Relaxed crystal structures

HgCdTeSe (Pmm2), relaxed in r2SCAN+rVV10:
{"group": "Pmm2", "cell": {"a": 4.481, "b": 4.489, "c": 6.285}, "sites": [["Cd", "1a", 0, 0, 0], ["Hg", "1d", 0.5, 0.5, 0.4661], ["Se", "1b", 0, 0.5, 0.2278], ["Te", "1c", 0.5, 0, 0.7321]]}

CuSbTeSe (P3m1), relaxed in r2SCAN+rVV10:
{"group": "P3m1", "cell": {"a": 4.205, "c": 6.718}, "sites": [["Sb", "1a", 0, 0, 0], ["Te", "1b", "1/3", "2/3", 0.302], ["Cu", "1c", "2/3", "1/3", 0.4361], ["Se", "1c", "2/3", "1/3", 0.7874]]}

AgSbTeSe (P3m1), relaxed in r2SCAN+rVV10:
{"group": "P3m1", "cell": {"a": 4.287, "c": 7.195}, "sites": [["Sb", "1a", 0, 0, 0], ["Te", "1b", "1/3", "2/3", 0.2664], ["Ag", "1c", "2/3", "1/3", 0.4511], ["Se", "1c", "2/3", "1/3", 0.8086]]}

AuSbTeSe (P3m1), relaxed in r2SCAN+rVV10:
{"group": "P3m1", "cell": {"a": 4.288, "c": 7.055}, "sites": [["Sb", "1a", 0, 0, 0], ["Te", "1b", "1/3", "2/3", 0.2745], ["Au", "1c", "2/3", "1/3", 0.45], ["Se", "1c", "2/3", "1/3", 0.8062]]}

AgSbTeSe (R3m), relaxed in r2SCAN+rVV10:
{"group": "R3m", "cell": {"a": 4.207, "c": 20.009}, "sites": [["Sb", "3a", 0, 0, 0], ["Se", "3a", 0, 0, 0.2523], ["Ag", "3a", 0, 0, 0.5118], ["Te", "3a", 0, 0, 0.7586]]}

AgBiTeSe (P3m1), relaxed in r2SCAN+rVV10:
{"group": "P3m1", "cell": {"a": 4.371, "c": 7.226}, "sites": [["Bi", "1a", 0, 0, 0], ["Te", "1b", "1/3", "2/3", 0.2741], ["Ag", "1c", "2/3", "1/3", 0.4456], ["Se", "1c", "2/3", "1/3", 0.8034]]}

AgBiTeSe (R3m), relaxed in r2SCAN+rVV10:
{"group": "R3m", "cell": {"a": 4.274, "c": 20.2}, "sites": [["Bi", "3a", 0, 0, 0], ["Se", "3a", 0, 0, 0.2502], ["Ag", "3a", 0, 0, 0.5118], ["Te", "3a", 0, 0, 0.7606]]}

BiAuTeSe (Cm), relaxed in r2SCAN+rVV10:
{"group": "Cm", "cell": {"a": 7.595, "b": 4.16, "c": 7.272, "beta": 113.52}, "sites": [["Bi", "2a", 0, 0, 0], ["Te", "2a", 0.7845, 0, 0.2925], ["Au", "2a", 0.5237, 0, 0.5193], ["Se", "2a", 0.2279, 0, 0.7507]]}

CuAsTeSe (P3m1), relaxed in r2SCAN+rVV10:
{"group": "P3m1", "cell": {"a": 4.027, "c": 6.586}, "sites": [["As", "1a", 0, 0, 0], ["Te", "1b", "1/3", "2/3", 0.2837], ["Cu", "1c", "2/3", "1/3", 0.452], ["Se", "1c", "2/3", "1/3", 0.8051]]}

AgBiTeSe (F-43m), relaxed in r2SCAN+rVV10:
{"group": "F-43m", "cell": {"a": 11.956}, "sites": [["Bi", "16e", 0.1274, 0.1274, 0.1274], ["Se", "16e", 0.3778, 0.3778, 0.3778], ["Ag", "16e", 0.6161, 0.6161, 0.6161], ["Te", "16e", 0.8682, 0.8682, 0.8682]]}

AgBiTeSe (Pnma), relaxed in r2SCAN+rVV10:
{"group": "Pnma", "cell": {"a": 7.142, "b": 4.342, "c": 15.601}, "sites": [["Bi", "4c", 0.2524, 0.25, 0.0285], ["Se", "4c", 0.6003, 0.25, 0.0993], ["Ag", "4c", 0.7104, 0.75, 0.1911], ["Te", "4c", 0.0918, 0.75, 0.1434]]}
